Relaxed crystal structures

KSr7Cu4(AsO4)7(SO4) (Pm), relaxed in r2SCAN+U:
{"group": "Pm", "cell": {"a": 11.857, "b": 10.467, "c": 6.798, "beta": 108.32}, "sites": [["K", "1a", 0.33, 0, 0.282], ["Sr", "1b", 0.3286, 0.5, 0.2819], ["Sr", "1a", 0.6706, 0, 0.7292], ["Sr", "1b", 0.6683, 0.5, 0.7239], ["Sr", "2c", 0.8321, 0.2494, 0.2748], ["Sr", "2c", 0.1672, 0.2551, 0.721], ["Cu", "1a", 0.0026, 0, -0.0016], ["Cu", "1b", -0.002, 0.5, -0.0021], ["Cu", "2c", 0.503, 0.2484, -0.0006], ["S", "1a", 0.3595, 0, 0.7927], ["As", "1b", 0.3572, 0.5, 0.7953], ["As", "1a", 0.6477, 0, 0.2185], ["As", "1b", 0.6434, 0.5, 0.2156], ["As", "2c", 0.8555, 0.2504, 0.7859], ["As", "2c", 0.1434, 0.25, 0.2106], ["O", "1a", 0.2365, 0, 0.6513], ["O", "1b", 0.2149, 0.5, 0.6437], ["O", "1a", 0.7906, 0, 0.3673], ["O", "1b", 0.7835, 0.5, 0.376], ["O", "2c", 0.7147, 0.2489, 0.6273], ["O", "2c", 0.2802, 0.2632, 0.3799], ["O", "1a", 0.4481, 0, 0.6855], ["O", "1b", 0.4517, 0.5, 0.6598], ["O", "1a", 0.5549, 0, 0.3556], ["O", "1b", 0.546, 0.5, 0.3455], ["O", "2c", 0.9512, 0.2538, 0.6524], ["O", "2c", 0.0462, 0.2433, 0.3422], ["O", "2c", 0.1288, 0.1253, 0.0424], ["O", "2c", 0.1266, 0.3787, 0.0473], ["O", "2c", 0.8714, 0.1211, 0.946], ["O", "2c", 0.8686, 0.378, 0.9492], ["O", "2c", 0.6311, 0.1277, 0.0524], ["O", "2c", 0.6297, 0.3721, 0.0523], ["O", "2c", 0.3732, 0.1168, 0.9273], ["O", "2c", 0.3729, 0.3686, 0.9534]]}

Sr8Cu4(NO4)(AsO4)7 (Pm), relaxed in r2SCAN+U:
{"group": "Pm", "cell": {"a": 11.756, "b": 10.41, "c": 6.729, "beta": 108.05}, "sites": [["Sr", "1a", 0.3332, 0, 0.2947], ["Sr", "1b", 0.3314, 0.5, 0.28], ["Sr", "1a", 0.6685, 0, 0.7483], ["Sr", "1b", 0.6703, 0.5, 0.7201], ["Sr", "2c", 0.8328, 0.2526, 0.2863], ["Sr", "2c", 0.178, 0.2389, 0.7298], ["Cu", "1a", 0.0014, 0, 0.0056], ["Cu", "1b", 0.002, 0.5, 0.005], ["Cu", "2c", 0.4995, 0.242, -0.0085], ["N", "1a", 0.3637, 0, 0.8019], ["As", "1b", 0.3559, 0.5, 0.7876], ["As", "1a", 0.6466, 0, 0.2375], ["As", "1b", 0.6419, 0.5, 0.2048], ["As", "2c", 0.8583, 0.2493, 0.7945], ["As", "2c", 0.1469, 0.2487, 0.2168], ["O", "1a", 0.2508, 0, 0.6658], ["O", "1b", 0.216, 0.5, 0.6232], ["O", "1a", 0.7872, 0, 0.3994], ["O", "1b", 0.783, 0.5, 0.3689], ["O", "2c", 0.7175, 0.2504, 0.6315], ["O", "2c", 0.2885, 0.2479, 0.3766], ["O", "1a", 0.4453, 0, 0.7061], ["O", "1b", 0.4545, 0.5, 0.6567], ["O", "1a", 0.5481, 0, 0.3699], ["O", "1b", 0.546, 0.5, 0.3411], ["O", "2c", 0.9574, 0.2482, 0.6646], ["O", "2c", 0.0509, 0.2421, 0.3527], ["O", "2c", 0.1328, 0.1206, 0.0524], ["O", "2c", 0.1321, 0.3783, 0.0561], ["O", "2c", 0.8709, 0.1214, 0.9594], ["O", "2c", 0.8724, 0.3781, 0.9579], ["O", "2c", 0.6348, 0.1279, 0.073], ["O", "2c", 0.6278, 0.3705, 0.0429], ["O", "2c", 0.3731, 0.1104, 0.9371], ["O", "2c", 0.3702, 0.3678, 0.9474]]}

Sr8Cu4(NO4)(AsO4)7 (Pm), relaxed in PBEsol:
{"group": "Pm", "cell": {"a": 11.707, "b": 10.374, "c": 6.719, "beta": 108.1}, "sites": [["Sr", "1a", 0.3332, 0, 0.2947], ["Sr", "1b", 0.3315, 0.5, 0.2842], ["Sr", "1a", 0.6684, 0, 0.754], ["Sr", "1b", 0.6701, 0.5, 0.7253], ["Sr", "2c", 0.8328, 0.253, 0.2903], ["Sr", "2c", 0.178, 0.2394, 0.7347], ["Cu", "1a", 0.0013, 0, 0.0093], ["Cu", "1b", 0.0021, 0.5, 0.0105], ["Cu", "2c", 0.499, 0.2419, -0.0035], ["N", "1a", 0.3634, 0, 0.8037], ["As", "1b", 0.3562, 0.5, 0.7914], ["As", "1a", 0.6463, 0, 0.2427], ["As", "1b", 0.6414, 0.5, 0.2098], ["As", "2c", 0.8587, 0.2495, 0.7982], ["As", "2c", 0.1465, 0.2485, 0.2216], ["O", "1a", 0.2505, 0, 0.6715], ["O", "1b", 0.2149, 0.5, 0.6255], ["O", "1a", 0.7884, 0, 0.4053], ["O", "1b", 0.7843, 0.5, 0.3741], ["O", "2c", 0.7164, 0.251, 0.6345], ["O", "2c", 0.2898, 0.2469, 0.3818], ["O", "1a", 0.4446, 0, 0.7089], ["O", "1b", 0.4551, 0.5, 0.6585], ["O", "1a", 0.5476, 0, 0.3775], ["O", "1b", 0.5456, 0.5, 0.3486], ["O", "2c", 0.9582, 0.2488, 0.6664], ["O", "2c", 0.0504, 0.2414, 0.3597], ["O", "2c", 0.1325, 0.1199, 0.0534], ["O", "2c", 0.1321, 0.3791, 0.0583], ["O", "2c", 0.8709, 0.1206, 0.9658], ["O", "2c", 0.8728, 0.3788, 0.9656], ["O", "2c", 0.6347, 0.1286, 0.075], ["O", "2c", 0.6272, 0.3697, 0.0449], ["O", "2c", 0.3733, 0.1112, 0.9437], ["O", "2c", 0.37, 0.3669, 0.9541]]}

Sr2Cu(AsO4)2 (C2/m), relaxed in PBEsol:
{"group": "C2/m", "cell": {"a": 11.777, "b": 5.235, "c": 6.791, "beta": 108.79}, "sites": [["Sr", "4i", 0.3315, 0, 0.2754], ["Cu", "2a", 0, 0, 0], ["As", "4i", 0.3556, 0, 0.7862], ["O", "4i", 0.2128, 0, 0.6248], ["O", "4i", 0.4524, 0, 0.6526], ["O", "8j", 0.1294, 0.2425, 0.0484]]}

Sr8Cu4(AsO4)7(CO3)F (Pm), relaxed in r2SCAN+U:
{"group": "Pm", "cell": {"a": 11.735, "b": 10.415, "c": 6.716, "beta": 107.25}, "sites": [["Sr", "1a", 0.3305, 0, 0.3332], ["Sr", "1b", 0.3332, 0.5, 0.29], ["Sr", "1a", 0.6764, 0, 0.758], ["Sr", "1b", 0.6755, 0.5, 0.7264], ["Sr", "2c", 0.8363, 0.2521, 0.297], ["Sr", "2c", 0.1814, 0.2259, 0.7243], ["Cu", "1a", 0.0059, 0, 0.0172], ["Cu", "1b", 0.008, 0.5, 0.0093], ["Cu", "2c", 0.5041, 0.2471, 0.0087], ["C", "1a", 0.409, 0, 0.8789], ["As", "1b", 0.3584, 0.5, 0.793], ["As", "1a", 0.6483, 0, 0.2533], ["As", "1b", 0.646, 0.5, 0.2138], ["As", "2c", 0.8639, 0.2486, 0.8045], ["As", "2c", 0.149, 0.2504, 0.2199], ["F", "1a", 0.2007, 0, 0.5837], ["O", "1b", 0.2214, 0.5, 0.6246], ["O", "1a", 0.7877, 0, 0.4145], ["O", "1b", 0.7854, 0.5, 0.3791], ["O", "2c", 0.7236, 0.2496, 0.6428], ["O", "2c", 0.2883, 0.2476, 0.3864], ["O", "1a", 0.4557, 0, 0.7325], ["O", "1b", 0.4603, 0.5, 0.666], ["O", "1a", 0.5479, 0, 0.3843], ["O", "1b", 0.5481, 0.5, 0.3478], ["O", "2c", 0.9628, 0.2442, 0.6723], ["O", "2c", 0.0508, 0.2502, 0.3533], ["O", "2c", 0.1371, 0.1203, 0.0599], ["O", "2c", 0.1382, 0.3783, 0.0582], ["O", "2c", 0.875, 0.1215, 0.971], ["O", "2c", 0.8776, 0.3788, 0.9639], ["O", "2c", 0.6368, 0.1281, 0.0885], ["O", "2c", 0.6332, 0.3708, 0.052], ["O", "2c", 0.3845, 0.1063, 0.9609], ["O", "2c", 0.372, 0.3672, 0.952]]}

Sr7LaCu4(CO4)(AsO4)7 (Pm), relaxed in r2SCAN+U:
{"group": "Pm", "cell": {"a": 11.731, "b": 10.435, "c": 6.674, "beta": 108.16}, "sites": [["La", "1a", 0.3348, 0, 0.324], ["Sr", "1b", 0.3326, 0.5, 0.2769], ["Sr", "1a", 0.6675, 0, 0.7496], ["Sr", "1b", 0.6711, 0.5, 0.7201], ["Sr", "2c", 0.8313, 0.2543, 0.2912], ["Sr", "2c", 0.1824, 0.2287, 0.734], ["Cu", "1a", -0.0002, 0, 0.0111], ["Cu", "1b", 0.0036, 0.5, 0.0085], ["Cu", "2c", 0.4958, 0.2408, -0.0112], ["C", "1a", 0.365, 0, 0.8017], ["As", "1b", 0.3537, 0.5, 0.7809], ["As", "1a", 0.6444, 0, 0.2373], ["As", "1b", 0.641, 0.5, 0.2015], ["As", "2c", 0.8593, 0.2485, 0.7987], ["As", "2c", 0.1467, 0.2493, 0.2204], ["O", "1a", 0.2508, 0, 0.6493], ["O", "1b", 0.2164, 0.5, 0.6046], ["O", "1a", 0.7823, 0, 0.4114], ["O", "1b", 0.7827, 0.5, 0.3685], ["O", "2c", 0.7188, 0.2515, 0.6313], ["O", "2c", 0.2904, 0.2404, 0.3787], ["O", "1a", 0.4496, 0, 0.6991], ["O", "1b", 0.4557, 0.5, 0.6555], ["O", "1a", 0.5423, 0, 0.3665], ["O", "1b", 0.546, 0.5, 0.3405], ["O", "2c", 0.9599, 0.2438, 0.6712], ["O", "2c", 0.0512, 0.2447, 0.3571], ["O", "2c", 0.134, 0.118, 0.0615], ["O", "2c", 0.1343, 0.3778, 0.0596], ["O", "2c", 0.8702, 0.1218, 0.9666], ["O", "2c", 0.8742, 0.3781, 0.9617], ["O", "2c", 0.6344, 0.1286, 0.0764], ["O", "2c", 0.6265, 0.3699, 0.0406], ["O", "2c", 0.3737, 0.1094, 0.9358], ["O", "2c", 0.3667, 0.369, 0.9433]]}

LiSr8Cu3(AsO4)7(SO4) (P1), relaxed in r2SCAN+U:
{"group": "P1", "cell": {"a": 11.797, "b": 10.535, "c": 6.738, "alpha": 89.7, "beta": 108.3, "gamma": 89.79}, "sites": [["Sr", "1a", 0.3314, 0.003, 0.276], ["Sr", "1a", 0.3399, 0.501, 0.2805], ["Sr", "1a", 0.6746, 0.0073, 0.7307], ["Sr", "1a", 0.6755, 0.5058, 0.7287], ["Sr", "1a", 0.8315, 0.2516, 0.2758], ["Sr", "1a", 0.8342, 0.7564, 0.2833], ["Sr", "1a", 0.1756, 0.2653, 0.7258], ["Sr", "1a", 0.1723, 0.744, 0.7219], ["Cu", "1a", 0.0049, 0.0043, -0.002], ["Cu", "1a", 0.0054, 0.5046, 0.0039], ["Li", "1a", 0.5155, 0.2637, 0.0032], ["Cu", "1a", 0.5072, 0.7536, -0.0009], ["S", "1a", 0.3545, 0.9993, 0.7838], ["As", "1a", 0.3623, 0.5023, 0.795], ["As", "1a", 0.6457, 0.0061, 0.2177], ["As", "1a", 0.6548, 0.5068, 0.2199], ["As", "1a", 0.862, 0.2555, 0.7883], ["As", "1a", 0.8599, 0.7557, 0.7938], ["As", "1a", 0.1484, 0.252, 0.2137], ["As", "1a", 0.1502, 0.7543, 0.2115], ["O", "1a", 0.2341, 0.9915, 0.6282], ["O", "1a", 0.2212, 0.5076, 0.6275], ["O", "1a", 0.7836, -0.0004, 0.3927], ["O", "1a", 0.7927, 0.5163, 0.3936], ["O", "1a", 0.7213, 0.2554, 0.6261], ["O", "1a", 0.7183, 0.7575, 0.6365], ["O", "1a", 0.289, 0.2473, 0.378], ["O", "1a", 0.2917, 0.757, 0.3707], ["O", "1a", 0.4451, 1.0005, 0.676], ["O", "1a", 0.4586, 0.5018, 0.6604], ["O", "1a", 0.5449, 1.0055, 0.3463], ["O", "1a", 0.5541, 0.5073, 0.3465], ["O", "1a", 0.9595, 0.2545, 0.6563], ["O", "1a", 0.9572, 0.756, 0.661], ["O", "1a", 0.0517, 0.2497, 0.3469], ["O", "1a", 0.0537, 0.7572, 0.3454], ["O", "1a", 0.1351, 0.1258, 0.0485], ["O", "1a", 0.1352, 0.8817, 0.0454], ["O", "1a", 0.1353, 0.382, 0.055], ["O", "1a", 0.136, 0.6251, 0.0532], ["O", "1a", 0.8762, 0.1267, 0.9511], ["O", "1a", 0.8756, 0.884, 0.9555], ["O", "1a", 0.8775, 0.3826, 0.9512], ["O", "1a", 0.877, 0.6276, 0.958], ["O", "1a", 0.6367, 0.1303, 0.0556], ["O", "1a", 0.6317, 0.8772, 0.0561], ["O", "1a", 0.6475, 0.3818, 0.0622], ["O", "1a", 0.6374, 0.6356, 0.0537], ["O", "1a", 0.362, 0.1121, 0.9162], ["O", "1a", 0.3716, 0.8839, 0.9251], ["O", "1a", 0.3728, 0.3755, 0.9542], ["O", "1a", 0.3767, 0.6355, 0.9492]]}

LiSr8Cu3(AsO4)7(ClO4) (P1), relaxed in r2SCAN+U:
{"group": "P1", "cell": {"a": 11.884, "b": 10.629, "c": 6.74, "alpha": 92.58, "beta": 108.32, "gamma": 89.61}, "sites": [["Sr", "1a", 0.3314, 0.003, 0.276], ["Sr", "1a", 0.3554, 0.5076, 0.3042], ["Sr", "1a", 0.6835, -0.0048, 0.7478], ["Sr", "1a", 0.6863, 0.4942, 0.7633], ["Sr", "1a", 0.8362, 0.2447, 0.2987], ["Sr", "1a", 0.8409, 0.7731, 0.3002], ["Sr", "1a", 0.1725, 0.2772, 0.7397], ["Sr", "1a", 0.173, 0.7192, 0.7397], ["Cu", "1a", 0.0109, -0.0001, 0.0154], ["Cu", "1a", 0.0127, 0.4992, 0.0249], ["Li", "1a", 0.5282, 0.2687, 0.0294], ["Cu", "1a", 0.5254, 0.7293, 0.0388], ["Cl", "1a", 0.3419, 1.0087, 0.7761], ["As", "1a", 0.3711, 0.4995, 0.82], ["As", "1a", 0.6433, 0, 0.2282], ["As", "1a", 0.6769, 0.4952, 0.2647], ["As", "1a", 0.8668, 0.2457, 0.8129], ["As", "1a", 0.8683, 0.7482, 0.811], ["As", "1a", 0.1557, 0.25, 0.2298], ["As", "1a", 0.1551, 0.7532, 0.2318], ["O", "1a", 0.2294, 1.0199, 0.6111], ["O", "1a", 0.2308, 0.4983, 0.6461], ["O", "1a", 0.7796, -0.002, 0.4096], ["O", "1a", 0.8049, 0.4737, 0.4585], ["O", "1a", 0.7248, 0.241, 0.6629], ["O", "1a", 0.7283, 0.7524, 0.6537], ["O", "1a", 0.2962, 0.2413, 0.3877], ["O", "1a", 0.2953, 0.7608, 0.3928], ["O", "1a", 0.4357, 0.9996, 0.683], ["O", "1a", 0.4678, 0.5012, 0.6878], ["O", "1a", 0.5426, 0.9995, 0.3577], ["O", "1a", 0.5671, 0.5023, 0.3719], ["O", "1a", 0.962, 0.2408, 0.6769], ["O", "1a", 0.964, 0.7538, 0.6765], ["O", "1a", 0.0597, 0.2483, 0.3633], ["O", "1a", 0.0602, 0.7553, 0.3675], ["O", "1a", 0.1387, 0.1231, 0.0544], ["O", "1a", 0.1405, 0.8774, 0.0711], ["O", "1a", 0.1443, 0.3798, 0.0832], ["O", "1a", 0.141, 0.6216, 0.0695], ["O", "1a", 0.8824, 0.119, 0.9697], ["O", "1a", 0.8853, 0.8778, 0.9813], ["O", "1a", 0.8884, 0.375, 0.9816], ["O", "1a", 0.8866, 0.6219, 0.9649], ["O", "1a", 0.6342, 0.1239, 0.0764], ["O", "1a", 0.6333, 0.873, 0.0597], ["O", "1a", 0.6593, 0.3741, 0.0847], ["O", "1a", 0.6828, 0.6223, 0.1249], ["O", "1a", 0.36, 0.1185, 0.9188], ["O", "1a", 0.3397, 0.8986, 0.8936], ["O", "1a", 0.3799, 0.3736, 0.969], ["O", "1a", 0.3778, 0.6329, 0.9769]]}

BaSr7Cu4(NO4)(AsO4)7 (Pm), relaxed in r2SCAN+U:
{"group": "Pm", "cell": {"a": 11.83, "b": 10.418, "c": 6.779, "beta": 107.95}, "sites": [["Ba", "1a", 0.3359, 0, 0.3025], ["Sr", "1b", 0.3309, 0.5, 0.2796], ["Sr", "1a", 0.6715, 0, 0.7569], ["Sr", "1b", 0.6685, 0.5, 0.7198], ["Sr", "2c", 0.8333, 0.2541, 0.2853], ["Sr", "2c", 0.177, 0.2416, 0.7292], ["Cu", "1a", 0.0004, 0, 0.0055], ["Cu", "1b", -0.0007, 0.5, -0.0009], ["Cu", "2c", 0.5012, 0.2417, -0.0055], ["N", "1a", 0.3675, 0, 0.8098], ["As", "1b", 0.3566, 0.5, 0.7901], ["As", "1a", 0.6542, 0, 0.2408], ["As", "1b", 0.6408, 0.5, 0.2049], ["As", "2c", 0.8582, 0.2495, 0.7925], ["As", "2c", 0.143, 0.252, 0.2138], ["O", "1a", 0.2559, 0, 0.6724], ["O", "1b", 0.2162, 0.5, 0.633], ["O", "1a", 0.7965, 0, 0.3883], ["O", "1b", 0.7811, 0.5, 0.3669], ["O", "2c", 0.7182, 0.2494, 0.6315], ["O", "2c", 0.2831, 0.2569, 0.3747], ["O", "1a", 0.4512, 0, 0.72], ["O", "1b", 0.4528, 0.5, 0.6559], ["O", "1a", 0.5614, 0, 0.3818], ["O", "1b", 0.5457, 0.5, 0.3412], ["O", "2c", 0.9566, 0.2497, 0.6631], ["O", "2c", 0.0491, 0.2452, 0.3517], ["O", "2c", 0.129, 0.1231, 0.0517], ["O", "2c", 0.1287, 0.3791, 0.0502], ["O", "2c", 0.8711, 0.1219, 0.9571], ["O", "2c", 0.8708, 0.3781, 0.9547], ["O", "2c", 0.637, 0.1285, 0.077], ["O", "2c", 0.6271, 0.371, 0.0433], ["O", "2c", 0.3752, 0.1111, 0.9405], ["O", "2c", 0.3717, 0.3674, 0.9484]]}

CsSr7Cu4(AsO4)7(SO4) (Pm), relaxed in r2SCAN+U:
{"group": "Pm", "cell": {"a": 11.97, "b": 10.489, "c": 6.896, "beta": 107.97}, "sites": [["Cs", "1a", 0.3336, 0, 0.3034], ["Sr", "1b", 0.3297, 0.5, 0.2802], ["Sr", "1a", 0.6757, 0, 0.7499], ["Sr", "1b", 0.6663, 0.5, 0.7237], ["Sr", "2c", 0.8329, 0.2522, 0.2754], ["Sr", "2c", 0.1641, 0.2592, 0.7204], ["Cu", "1a", -0.0003, 0, -0.0011], ["Cu", "1b", -0.0054, 0.5, -0.0079], ["Cu", "2c", 0.5062, 0.2485, 0.0085], ["S", "1a", 0.3676, 0, 0.8167], ["As", "1b", 0.3592, 0.5, 0.7982], ["As", "1a", 0.6587, 0, 0.2311], ["As", "1b", 0.6431, 0.5, 0.2156], ["As", "2c", 0.8551, 0.2513, 0.7858], ["As", "2c", 0.1376, 0.2548, 0.2058], ["O", "1a", 0.2469, 0, 0.6752], ["O", "1b", 0.2168, 0.5, 0.6576], ["O", "1a", 0.8032, 0, 0.3547], ["O", "1b", 0.7818, 0.5, 0.3715], ["O", "2c", 0.7155, 0.25, 0.633], ["O", "2c", 0.2723, 0.2733, 0.3721], ["O", "1a", 0.4596, 0, 0.7193], ["O", "1b", 0.4498, 0.5, 0.6576], ["O", "1a", 0.5762, 0, 0.3832], ["O", "1b", 0.547, 0.5, 0.346], ["O", "2c", 0.9491, 0.2556, 0.6516], ["O", "2c", 0.044, 0.2488, 0.3419], ["O", "2c", 0.1213, 0.1292, 0.041], ["O", "2c", 0.1219, 0.3798, 0.0395], ["O", "2c", 0.8707, 0.1221, 0.9438], ["O", "2c", 0.8675, 0.378, 0.9477], ["O", "2c", 0.635, 0.1286, 0.0681], ["O", "2c", 0.6297, 0.3729, 0.0536], ["O", "2c", 0.379, 0.118, 0.9447], ["O", "2c", 0.3758, 0.3684, 0.9536]]}

NaSr7Cu4(AsO4)7(SO4) (Pm), relaxed in r2SCAN+U:
{"group": "Pm", "cell": {"a": 11.764, "b": 10.465, "c": 6.769, "beta": 108.87}, "sites": [["Na", "1a", 0.3315, 0, 0.2573], ["Sr", "1b", 0.3294, 0.5, 0.282], ["Sr", "1a", 0.6647, 0, 0.7098], ["Sr", "1b", 0.6692, 0.5, 0.7254], ["Sr", "2c", 0.8315, 0.2468, 0.2725], ["Sr", "2c", 0.1677, 0.2541, 0.722], ["Cu", "1a", 0.0079, 0, 0.0021], ["Cu", "1b", -0.0007, 0.5, -0.0001], ["Cu", "2c", 0.5009, 0.2489, -0.0108], ["S", "1a", 0.3517, 0, 0.7686], ["As", "1b", 0.355, 0.5, 0.7932], ["As", "1a", 0.638, 0, 0.2039], ["As", "1b", 0.6449, 0.5, 0.2168], ["As", "2c", 0.8551, 0.2488, 0.7859], ["As", "2c", 0.1482, 0.2487, 0.2162], ["O", "1a", 0.2248, 0, 0.637], ["O", "1b", 0.2114, 0.5, 0.6388], ["O", "1a", 0.7788, 0, 0.3723], ["O", "1b", 0.7867, 0.5, 0.3791], ["O", "2c", 0.7122, 0.2468, 0.626], ["O", "2c", 0.2857, 0.2641, 0.3893], ["O", "1a", 0.4346, 0, 0.6486], ["O", "1b", 0.4518, 0.5, 0.6617], ["O", "1a", 0.5373, 0, 0.3275], ["O", "1b", 0.547, 0.5, 0.3463], ["O", "2c", 0.9509, 0.2507, 0.6516], ["O", "2c", 0.0476, 0.2408, 0.3416], ["O", "2c", 0.1388, 0.1225, 0.0518], ["O", "2c", 0.1281, 0.3771, 0.0497], ["O", "2c", 0.8738, 0.1202, 0.9483], ["O", "2c", 0.8686, 0.3776, 0.9479], ["O", "2c", 0.628, 0.1267, 0.0377], ["O", "2c", 0.6305, 0.3717, 0.053], ["O", "2c", 0.3703, 0.1163, 0.9067], ["O", "2c", 0.3715, 0.3688, 0.9531]]}

RbSr7Cu4(AsO4)7(SO4) (Pm), relaxed in r2SCAN+U:
{"group": "Pm", "cell": {"a": 11.893, "b": 10.494, "c": 6.846, "beta": 108.33}, "sites": [["Sr", "1a", 0.33, 0, 0.282], ["Sr", "1b", 0.339, 0.5, 0.2858], ["Rb", "1a", 0.6709, 0, 0.725], ["Sr", "1b", 0.6775, 0.5, 0.7294], ["Sr", "2c", 0.8349, 0.2465, 0.2857], ["Sr", "2c", 0.1698, 0.2589, 0.7319], ["Cu", "1a", 0.0045, 0, 0.0019], ["Cu", "1b", 0.0072, 0.5, 0.0155], ["Cu", "2c", 0.505, 0.25, 0.0049], ["S", "1a", 0.3486, 0, 0.7939], ["As", "1b", 0.3629, 0.5, 0.7962], ["As", "1a", 0.6407, 0, 0.2167], ["As", "1b", 0.6496, 0.5, 0.2168], ["As", "2c", 0.8636, 0.2529, 0.798], ["As", "2c", 0.1495, 0.2487, 0.2212], ["O", "1a", 0.2232, 0, 0.6639], ["O", "1b", 0.2216, 0.5, 0.6416], ["O", "1a", 0.7815, 0, 0.3714], ["O", "1b", 0.7905, 0.5, 0.3688], ["O", "2c", 0.7271, 0.2675, 0.6318], ["O", "2c", 0.2901, 0.2455, 0.3796], ["O", "1a", 0.4284, 0, 0.6713], ["O", "1b", 0.4571, 0.5, 0.6618], ["O", "1a", 0.534, 0, 0.325], ["O", "1b", 0.5535, 0.5, 0.3488], ["O", "2c", 0.9602, 0.251, 0.666], ["O", "2c", 0.0553, 0.2473, 0.3562], ["O", "2c", 0.1359, 0.122, 0.0576], ["O", "2c", 0.1375, 0.3785, 0.0648], ["O", "2c", 0.8817, 0.1266, 0.9623], ["O", "2c", 0.8802, 0.3787, 0.9654], ["O", "2c", 0.6297, 0.1318, 0.0652], ["O", "2c", 0.6326, 0.3724, 0.0536], ["O", "2c", 0.3679, 0.1158, 0.9306], ["O", "2c", 0.3761, 0.3698, 0.9544]]}

NaSr8Cu3(AsO4)7(SO4) (P1), relaxed in r2SCAN+U:
{"group": "P1", "cell": {"a": 11.878, "b": 10.605, "c": 6.727, "alpha": 87.73, "beta": 108.47, "gamma": 90.47}, "sites": [["Sr", "1a", 0.3314, 0.003, 0.276], ["Sr", "1a", 0.3364, 0.4986, 0.2955], ["Sr", "1a", 0.6773, 0.0094, 0.733], ["Sr", "1a", 0.6749, 0.5154, 0.7422], ["Sr", "1a", 0.8314, 0.2425, 0.2816], ["Sr", "1a", 0.835, 0.7571, 0.2905], ["Sr", "1a", 0.1671, 0.2757, 0.7369], ["Sr", "1a", 0.1695, 0.749, 0.7272], ["Cu", "1a", 0.0066, 0.0073, 1.0053], ["Cu", "1a", 0.0021, 0.5077, 0.0145], ["Na", "1a", 0.5035, 0.2667, -0.0658], ["Cu", "1a", 0.5071, 0.7557, 1.0064], ["S", "1a", 0.3521, 0.9994, 0.78], ["As", "1a", 0.3558, 0.5072, 0.8027], ["As", "1a", 0.647, 1.0054, 0.2226], ["As", "1a", 0.6546, 0.5119, 0.2396], ["As", "1a", 0.8591, 0.2612, 0.7976], ["As", "1a", 0.8595, 0.7607, 0.8031], ["As", "1a", 0.1462, 0.252, 0.2269], ["As", "1a", 0.1506, 0.7556, 0.2156], ["O", "1a", 0.2365, 0.979, 0.6183], ["O", "1a", 0.22, 0.5173, 0.6195], ["O", "1a", 0.782, 1.0013, 0.4071], ["O", "1a", 0.7859, 0.5366, 0.4243], ["O", "1a", 0.7178, 0.2567, 0.6417], ["O", "1a", 0.7168, 0.7642, 0.6534], ["O", "1a", 0.2861, 0.2519, 0.391], ["O", "1a", 0.2928, 0.7579, 0.3689], ["O", "1a", 0.446, 1.0078, 0.6808], ["O", "1a", 0.4583, 0.4829, 0.686], ["O", "1a", 0.5438, 0.0122, 0.3437], ["O", "1a", 0.5492, 0.5107, 0.3556], ["O", "1a", 0.9532, 0.265, 0.6602], ["O", "1a", 0.9547, 0.7606, 0.6676], ["O", "1a", 0.0506, 0.2433, 0.3609], ["O", "1a", 0.0552, 0.7596, 0.3505], ["O", "1a", 0.1366, 0.129, 0.0635], ["O", "1a", 0.1342, 0.8842, 0.0443], ["O", "1a", 0.1273, 0.3834, 0.064], ["O", "1a", 0.1341, 0.627, 0.0626], ["O", "1a", 0.8809, 0.1303, 0.9637], ["O", "1a", 0.8772, 0.8879, 0.9601], ["O", "1a", 0.8736, 0.3863, 0.9566], ["O", "1a", 0.8772, 0.6318, 0.9726], ["O", "1a", 0.6464, 0.1238, 0.049], ["O", "1a", 0.6344, 0.8741, 0.0753], ["O", "1a", 0.661, 0.3867, 0.0988], ["O", "1a", 0.6327, 0.6352, 0.0546], ["O", "1a", 0.3473, 0.1138, 0.896], ["O", "1a", 0.3753, 0.8896, 0.9376], ["O", "1a", 0.3529, 0.3863, 0.9711], ["O", "1a", 0.3737, 0.6428, 0.9407]]}

LiSr8Cu3(AsO4)7(SO4) (Pm), relaxed in r2SCAN+U:
{"group": "Pm", "cell": {"a": 11.807, "b": 10.521, "c": 6.735, "beta": 108.23}, "sites": [["Sr", "1a", 0.324, 0, 0.272], ["Sr", "1b", 0.3321, 0.5, 0.2805], ["Sr", "1a", 0.6804, 0, 0.7274], ["Sr", "1b", 0.6748, 0.5, 0.7167], ["Sr", "2c", 0.8351, 0.2488, 0.2721], ["Sr", "2c", 0.1669, 0.2577, 0.7215], ["Li", "1a", 0.002, 0, -0.0091], ["Cu", "1b", 0.0022, 0.5, 0.0002], ["Cu", "2c", 0.5049, 0.2508, -0.005], ["S", "1a", 0.3596, 0, 0.7836], ["As", "1b", 0.3604, 0.5, 0.7905], ["As", "1a", 0.6412, 0, 0.2157], ["As", "1b", 0.6472, 0.5, 0.209], ["As", "2c", 0.8555, 0.2504, 0.7853], ["As", "2c", 0.1498, 0.2481, 0.209], ["O", "1a", 0.2378, 0, 0.6354], ["O", "1b", 0.2185, 0.5, 0.6336], ["O", "1a", 0.7796, 0, 0.3841], ["O", "1b", 0.7875, 0.5, 0.3697], ["O", "2c", 0.7158, 0.2563, 0.616], ["O", "2c", 0.2891, 0.2521, 0.3812], ["O", "1a", 0.4482, 0, 0.6731], ["O", "1b", 0.4566, 0.5, 0.657], ["O", "1a", 0.5403, 0, 0.3419], ["O", "1b", 0.5481, 0.5, 0.3374], ["O", "2c", 0.9534, 0.2523, 0.6525], ["O", "2c", 0.0522, 0.2436, 0.3421], ["O", "2c", 0.1425, 0.1249, 0.0454], ["O", "2c", 0.1337, 0.38, 0.0528], ["O", "2c", 0.8661, 0.1241, 0.9434], ["O", "2c", 0.8724, 0.3794, 0.9486], ["O", "2c", 0.6293, 0.1269, 0.0509], ["O", "2c", 0.6327, 0.3719, 0.0451], ["O", "2c", 0.3733, 0.1148, 0.922], ["O", "2c", 0.3748, 0.369, 0.9495]]}
